Relaxed structures: F-43m YPtSb(100) on Pm-3m BaSnO3(100)

4 cells of YPtSb(100) on 5 of BaSnO3(100), with [01-1] along [012]; the film is strained by −0.7% and −0.7% in the plane and +0.8% along its normal. The learned potential PET-MAD placed the film on the substrate, for up to three pairs of terminations. DFT then relaxed up to 6 Å on each side of the interface, with the rest of the substrate held and the rest of the film rigid, and the same atoms of each slab alone.

The interface (25 Ba, 75 O, 28 Pt, 28 Sb, 25 Sn and 28 Y atoms), relaxed in r2SCAN+rVV10:
209
Lattice="4.1233 8.2465 0 -8.2465 4.1233 0 0 0 56" pbc="T T F"
O -2.065 2.06 6.789
O -6.188 6.183 6.789
O -2.065 6.183 6.789
O 2.059 6.183 6.789
O -2.065 10.307 6.789
Ba -8.245 4.122 6.913
Ba -4.122 4.122 6.913
Ba 0.001 4.122 6.913
Ba -4.122 8.245 6.913
Ba 0.001 8.245 6.913
Sn -2.063 2.059 8.828
O 0 2.06 8.85
O -6.184 4.122 8.85
O -2.061 4.122 8.85
Sn -6.186 6.183 8.828
O -4.123 6.183 8.85
Sn -2.063 6.183 8.828
O 0 6.183 8.85
Sn 2.061 6.183 8.828
O -6.184 8.245 8.85
O -2.061 8.245 8.85
O 2.062 8.245 8.85
O -4.123 10.307 8.85
Sn -2.063 10.306 8.828
O 0 10.307 8.85
O -2.063 2.062 10.899
Ba -4.126 4.12 10.928
Ba -0.003 4.12 10.928
O -6.186 6.185 10.899
O -2.063 6.185 10.899
O 2.061 6.185 10.899
Ba -4.126 8.244 10.928
Ba -0.002 8.244 10.928
Ba 4.121 8.244 10.928
O -2.063 10.309 10.899
O -4.123 2.062 12.962
Sn -2.062 2.062 12.962
O 0 2.062 12.962
O -6.185 4.123 12.962
O -2.062 4.123 12.962
O 2.062 4.123 12.962
Sn -6.185 6.185 12.962
O -4.123 6.185 12.962
Sn -2.062 6.185 12.962
O 0 6.185 12.962
Sn 2.062 6.185 12.962
O -2.062 8.247 12.962
O 2.062 8.246 12.962
O -4.123 10.308 12.962
Sn -2.062 10.308 12.962
Ba 0 0 15.024
O -2.062 2.062 15.024
Ba -4.123 4.123 15.024
Ba 0 4.123 15.024
O -6.185 6.185 15.024
O -2.062 6.185 15.024
O 2.062 6.185 15.024
Ba -4.123 8.246 15.024
Ba 0 8.246 15.024
O -2.062 10.308 15.024
O -4.123 2.062 17.085
Sn -2.062 2.062 17.085
O 0 2.062 17.085
O -6.185 4.123 17.085
O -2.062 4.123 17.085
O 2.062 4.123 17.085
Sn -6.185 6.185 17.085
O -4.123 6.185 17.085
Sn -2.062 6.185 17.085
O 0 6.185 17.085
Sn 2.062 6.185 17.085
O -2.062 8.247 17.085
O 2.062 8.246 17.085
O -4.123 10.308 17.085
Sn -2.062 10.308 17.085
Ba 0 0 19.147
O -2.062 2.062 19.147
Ba -4.123 4.123 19.147
Ba 0 4.123 19.147
O -6.185 6.185 19.147
O -2.062 6.185 19.147
O 2.062 6.185 19.147
Ba -4.123 8.246 19.147
Ba 0 8.246 19.147
O -2.062 10.308 19.147
O 0.001 2.067 21.135
Sn -2.053 2.043 21.216
O -6.161 4.118 21.179
O -2.086 4.126 21.195
Sn -6.19 6.171 21.21
O -4.121 6.217 21.227
Sn -2.052 6.2 21.225
O 0.023 6.171 21.182
Sn 2.077 6.192 21.211
O -6.167 8.247 21.245
O 2.071 8.235 21.212
O -2.074 8.265 21.199
O -4.121 10.334 21.168
Sn -2.064 10.325 21.209
O -0.002 10.274 21.223
Ba -0.053 4.104 23.146
Ba -4.099 8.334 23.138
Ba -4.063 4.086 23.155
Ba 0.019 8.217 23.226
Ba -0.032 0.065 23.342
O -1.939 2.023 23.278
O -6.393 6.056 23.253
O -1.87 6.245 23.288
O 2.156 6.212 23.337
O -2.199 10.345 23.306
O -4.13 6.243 24.572
O -4.112 2.184 24.899
O 1.719 4.051 25.169
O -2.002 4.103 25.274
Sn -6.008 6.222 25.279
Sn 2.214 6.079 25.424
Sn -2.316 6.202 25.415
O 1.654 8.233 25.364
Sn -1.894 10.315 25.371
Sn -2.199 2.012 25.481
O -0.062 2.066 25.488
O -0.16 6.014 25.642
O -1.602 8.223 25.616
O -3.883 9.913 25.614
O -6.226 4.157 25.708
Y -0.165 3.98 26.566
Y 0.162 7.714 27.014
Pt -4.29 6.582 27.635
Y -3.933 9.38 27.832
Y -6.28 4.667 27.932
Pt -2.372 2.09 28.221
Sb 3.167 8.14 28.389
Sb -0.916 10.21 28.363
Sb -2.064 5.661 28.517
Sb 1.822 3.668 28.696
Pt -3.899 3.975 29.803
Pt -1.929 8.116 29.775
Pt 0.102 1.921 29.857
Pt 2.275 6.097 29.898
Sb -6.04 5.03 31.417
Sb 0.14 7.093 31.421
Sb -3.942 9.165 31.432
Sb -1.898 2.968 31.475
Y -2.979 6.083 31.502
Y 3.201 8.138 31.544
Y -0.879 10.182 31.5
Y 1.158 4.04 31.596
Pt -0.904 5.048 33.149
Pt -5.027 7.109 33.149
Pt 1.158 9.171 33.149
Pt -2.965 11.233 33.149
Y -1.937 2.986 34.803
Sb 1.156 4.017 34.802
Y -6.06 5.048 34.803
Sb -2.968 6.079 34.802
Y 0.125 7.109 34.803
Sb 3.217 8.141 34.802
Y -3.998 9.171 34.803
Sb -0.906 10.202 34.802
Pt 0.127 1.956 36.458
Pt -3.996 4.017 36.458
Pt 2.189 6.079 36.458
Pt -1.934 8.14 36.458
Sb -1.937 2.986 38.111
Y 1.156 4.017 38.112
Sb -6.06 5.048 38.111
Y -2.967 6.079 38.112
Sb 0.125 7.11 38.111
Y 3.218 8.14 38.112
Sb -3.998 9.171 38.111
Y -0.906 10.202 38.112
Pt -0.904 5.048 39.767
Pt -5.027 7.109 39.767
Pt 1.158 9.171 39.767
Pt -2.965 11.233 39.767
Y -1.937 2.986 41.421
Sb 1.156 4.017 41.42
Y -6.06 5.048 41.421
Sb -2.968 6.079 41.42
Y 0.125 7.109 41.421
Sb 3.217 8.141 41.42
Y -3.998 9.171 41.421
Sb -0.906 10.202 41.42
Pt 0.127 1.956 43.076
Pt -3.996 4.017 43.076
Pt 2.189 6.079 43.076
Pt -1.934 8.14 43.076
Sb -1.936 2.987 44.71
Y 1.159 4.018 44.707
Sb -6.058 5.048 44.711
Y -2.966 6.078 44.708
Sb 0.127 7.109 44.711
Y 3.219 8.139 44.708
Sb -3.997 9.172 44.71
Y -0.903 10.203 44.707
Pt -0.904 5.046 46.361
Pt -5.028 7.109 46.363
Pt 1.157 9.17 46.363
Pt -2.966 11.231 46.361
Y -2.036 3.036 47.999
Y -5.963 4.999 47.995
Y 0.222 7.061 47.995
Y -4.097 9.22 47.999
Sb 1.184 4.076 48.052
Sb -2.999 6.015 48.051
Sb 3.186 8.076 48.051
Sb -0.877 10.261 48.052
Pt 0.122 1.952 49.174
Pt -1.94 8.137 49.174

The strained slab of F-43m YPtSb(100) alone (28 Pt, 28 Sb and 28 Y atoms), relaxed in r2SCAN+rVV10:
84
Lattice="4.1233 8.2465 0 -8.2465 4.1233 0 0 0 35.84" pbc="T T F"
Pt -4.646 7.223 6.888
Pt 1.539 9.284 6.888
Y -1.496 3.213 8.032
Sb 1.471 4.163 7.972
Y -5.733 5.046 8.033
Sb -2.516 6.157 7.971
Y 0.452 7.108 8.033
Sb 3.669 8.219 7.971
Y -3.558 9.398 8.032
Sb -0.59 10.348 7.972
Pt 0.508 2.068 9.696
Pt -3.616 4.129 9.696
Pt 2.569 6.191 9.696
Pt -1.554 8.252 9.696
Sb -1.552 3.103 11.31
Y 1.545 4.125 11.306
Sb -5.68 5.154 11.31
Y -2.592 6.194 11.306
Sb 0.505 7.216 11.31
Y 3.593 8.256 11.306
Sb -3.613 9.287 11.31
Y -0.516 10.31 11.306
Pt -0.524 5.158 12.956
Pt -4.647 7.22 12.956
Pt 1.538 9.281 12.956
Pt -2.585 11.343 12.956
Y -1.557 3.096 14.61
Sb 1.536 4.128 14.61
Y -5.68 5.158 14.61
Sb -2.588 6.189 14.61
Y 0.505 7.22 14.61
Sb 3.597 8.251 14.61
Y -3.618 9.281 14.61
Sb -0.526 10.313 14.61
Pt 0.507 2.066 16.265
Pt -3.616 4.127 16.265
Pt 2.569 6.189 16.265
Pt -1.555 8.251 16.265
Sb -1.557 3.097 17.919
Y 1.536 4.127 17.919
Sb -5.68 5.159 17.919
Y -2.587 6.189 17.919
Sb 0.505 7.22 17.919
Y 3.598 8.251 17.919
Sb -3.619 9.282 17.919
Y -0.526 10.312 17.919
Pt -0.524 5.158 19.575
Pt -4.647 7.22 19.575
Pt 1.538 9.281 19.575
Pt -2.585 11.343 19.575
Y -1.557 3.096 21.228
Sb 1.536 4.128 21.228
Y -5.68 5.158 21.228
Sb -2.588 6.189 21.228
Y 0.505 7.22 21.228
Sb 3.597 8.251 21.228
Y -3.618 9.281 21.228
Sb -0.526 10.313 21.228
Pt 0.507 2.066 22.884
Pt -3.616 4.127 22.884
Pt 2.569 6.189 22.884
Pt -1.555 8.251 22.884
Sb -1.556 3.097 24.517
Y 1.539 4.128 24.514
Sb -5.678 5.158 24.518
Y -2.586 6.188 24.515
Sb 0.507 7.219 24.518
Y 3.599 8.25 24.515
Sb -3.617 9.282 24.517
Y -0.523 10.313 24.514
Pt -0.524 5.157 26.168
Pt -4.648 7.219 26.17
Pt 1.537 9.281 26.17
Pt -2.586 11.341 26.168
Y -1.656 3.146 27.806
Y -5.583 5.109 27.802
Y 0.602 7.171 27.802
Y -3.717 9.331 27.806
Sb 1.564 4.186 27.859
Sb -2.619 6.125 27.858
Sb 3.566 8.187 27.858
Sb -0.497 10.371 27.859
Pt 0.502 2.062 28.981
Pt -1.56 8.247 28.981

The interface (25 Ba, 75 O, 28 Pt, 28 Sb, 25 Sn and 28 Y atoms), relaxed in r2SCAN+rVV10:
209
Lattice="4.1233 8.2465 0 -8.2465 4.1233 0 0 0 57.6" pbc="T T F"
O -0.001 2.059 7.247
O -6.182 4.122 7.247
O -2.059 4.122 7.247
O -4.124 6.182 7.247
O -0.001 6.182 7.247
O -6.182 8.245 7.247
O -2.059 8.245 7.247
O 2.064 8.245 7.247
O -4.124 10.306 7.247
O -0.001 10.306 7.247
Sn -2.063 2.06 7.266
Sn -6.187 6.184 7.266
Sn -2.063 6.184 7.266
Sn 2.06 6.184 7.266
Sn -2.063 10.307 7.266
Ba -4.125 4.12 9.239
Ba -0.002 4.12 9.239
Ba -4.125 8.243 9.239
Ba -0.002 8.243 9.239
Ba 4.122 8.243 9.239
O -2.062 2.061 9.292
O -6.185 6.184 9.292
O -2.062 6.184 9.292
O 2.062 6.184 9.292
O -2.062 10.307 9.292
O -4.123 2.061 11.348
O 0.001 2.061 11.348
O -6.183 4.122 11.349
O -2.059 4.122 11.349
O -4.123 6.184 11.348
O 0.001 6.184 11.348
O -6.183 8.245 11.349
O -2.059 8.245 11.349
O 2.064 8.245 11.349
O -4.122 10.308 11.348
Sn -2.061 2.06 11.354
Sn -6.184 6.183 11.354
Sn -2.061 6.183 11.354
Sn 2.062 6.183 11.354
Sn -2.061 10.306 11.354
Ba 0 0 13.409
O -2.062 2.062 13.409
Ba -4.123 4.123 13.409
Ba 0 4.123 13.409
O -6.185 6.185 13.409
O -2.062 6.185 13.409
O 2.062 6.185 13.409
Ba -4.123 8.246 13.409
Ba 0 8.246 13.409
O -2.062 10.308 13.409
O -4.123 2.062 15.47
Sn -2.062 2.062 15.47
O 0 2.062 15.47
O -6.185 4.123 15.47
O -2.062 4.123 15.47
O 2.062 4.123 15.47
Sn -6.185 6.185 15.47
O -4.123 6.185 15.47
Sn -2.062 6.185 15.47
O 0 6.185 15.47
Sn 2.062 6.185 15.47
O -2.062 8.247 15.47
O 2.062 8.246 15.47
O -4.123 10.308 15.47
Sn -2.062 10.308 15.47
Ba 0 0 17.532
O -2.062 2.062 17.532
Ba -4.123 4.123 17.532
Ba 0 4.123 17.532
O -6.185 6.185 17.532
O -2.062 6.185 17.532
O 2.062 6.185 17.532
Ba -4.123 8.246 17.532
Ba 0 8.246 17.532
O -2.062 10.308 17.532
O -4.123 2.062 19.593
Sn -2.062 2.062 19.593
O 0 2.062 19.593
O -6.185 4.123 19.593
O -2.062 4.123 19.593
O 2.062 4.123 19.593
Sn -6.185 6.185 19.593
O -4.123 6.185 19.593
Sn -2.062 6.185 19.593
O 0 6.185 19.593
Sn 2.062 6.185 19.593
O -2.062 8.247 19.593
O 2.062 8.246 19.593
O -4.123 10.308 19.593
Sn -2.062 10.308 19.593
Ba -4.119 4.126 21.62
Ba 0.002 4.123 21.634
O -2.062 6.142 21.65
Ba -4.137 8.248 21.631
Ba 0.009 8.242 21.624
Ba 4.116 8.247 21.62
O -2.024 10.315 21.646
O -2.074 2.062 21.677
O -6.226 6.187 21.655
O 2.07 6.219 21.666
O -4.123 6.176 23.636
O -0.01 6.181 23.645
O -2.058 8.275 23.638
O -6.176 4.1 23.656
O 2.058 4.116 23.703
Sn -6.191 6.169 23.715
Sn -2.062 6.199 23.699
Sn 2.036 6.193 23.742
O -4.141 10.306 23.707
Sn -2.058 10.308 23.688
Sn -2.046 2.061 23.761
O -0.022 2.062 23.769
O -2.059 4.09 23.817
O 2.043 8.281 23.803
O -4.084 2.078 23.858
Ba -4.078 12.28 25.637
Ba -4.08 4.236 25.664
Ba 0.067 4.183 25.725
O -6.11 6.114 25.727
O -2.087 6.272 25.697
Ba -4.217 8.208 25.661
Ba -0.121 8.226 25.705
O -2.092 10.289 25.725
O 1.953 6.155 25.776
O -1.883 2.059 26.172
Pt -2.299 10.46 27.872
Y -1.671 1.888 28.315
Sb -2.285 5.408 29.076
Sb -6.284 7.473 29.116
Y 0.855 6.314 29.225
Sb -0.261 9.367 29.25
Sb -4.381 11.548 29.194
Y -5.372 4.408 29.254
Y -3.314 8.402 29.403
Pt -0.517 3.652 30.015
Pt -3.345 3.247 30.828
Pt -7.448 5.305 30.871
Pt -1.202 7.395 30.977
Pt -5.369 9.51 30.969
Sb -1.25 2.253 32.477
Sb -5.368 4.313 32.49
Y -2.277 5.292 32.482
Sb 0.821 6.37 32.549
Y -6.423 7.391 32.489
Y -0.191 9.478 32.529
Y -4.332 11.56 32.529
Sb -3.307 8.422 32.576
Pt -0.215 4.303 34.167
Pt -4.339 6.365 34.167
Pt 1.846 8.426 34.167
Pt -2.277 10.488 34.167
Y -1.248 2.241 35.82
Y -5.372 4.303 35.82
Sb -2.28 5.334 35.82
Y 0.813 6.364 35.82
Sb -6.403 7.396 35.82
Y -3.31 8.426 35.82
Sb -0.218 9.457 35.82
Sb -4.341 11.519 35.82
Pt -3.308 3.272 37.476
Pt -7.431 5.334 37.476
Pt -1.246 7.395 37.476
Pt -5.37 9.457 37.476
Sb -1.249 2.241 39.129
Sb -5.372 4.303 39.129
Y -2.279 5.333 39.129
Sb 0.813 6.365 39.129
Y -6.402 7.395 39.129
Sb -3.31 8.426 39.129
Y -0.218 9.457 39.129
Y -4.341 11.518 39.129
Pt -0.215 4.303 40.785
Pt -4.339 6.365 40.785
Pt 1.846 8.426 40.785
Pt -2.277 10.488 40.785
Y -1.248 2.241 42.438
Y -5.372 4.303 42.438
Sb -2.28 5.334 42.438
Y 0.813 6.364 42.438
Sb -6.403 7.396 42.438
Y -3.31 8.426 42.438
Sb -0.218 9.457 42.438
Sb -4.341 11.519 42.438
Pt -3.308 3.272 44.094
Pt -7.431 5.334 44.094
Pt -1.246 7.395 44.094
Pt -5.37 9.457 44.094
Sb -1.246 2.241 45.728
Sb -5.371 4.304 45.727
Y -2.276 5.335 45.724
Sb 0.814 6.365 45.727
Y -6.401 7.394 45.725
Sb -3.308 8.426 45.728
Y -0.216 9.456 45.725
Y -4.338 11.52 45.724
Pt -0.216 4.302 47.38
Pt -4.339 6.363 47.379
Pt 1.846 8.425 47.379
Pt -2.278 10.487 47.38
Y -1.152 2.192 49.013
Y -5.471 4.352 49.016
Y 0.714 6.414 49.016
Y -3.214 8.377 49.013
Sb -2.251 5.392 49.07
Sb -6.434 7.331 49.068
Sb -0.249 9.393 49.068
Sb -4.312 11.577 49.07
Pt -3.313 3.269 50.191
Pt -5.375 9.454 50.191
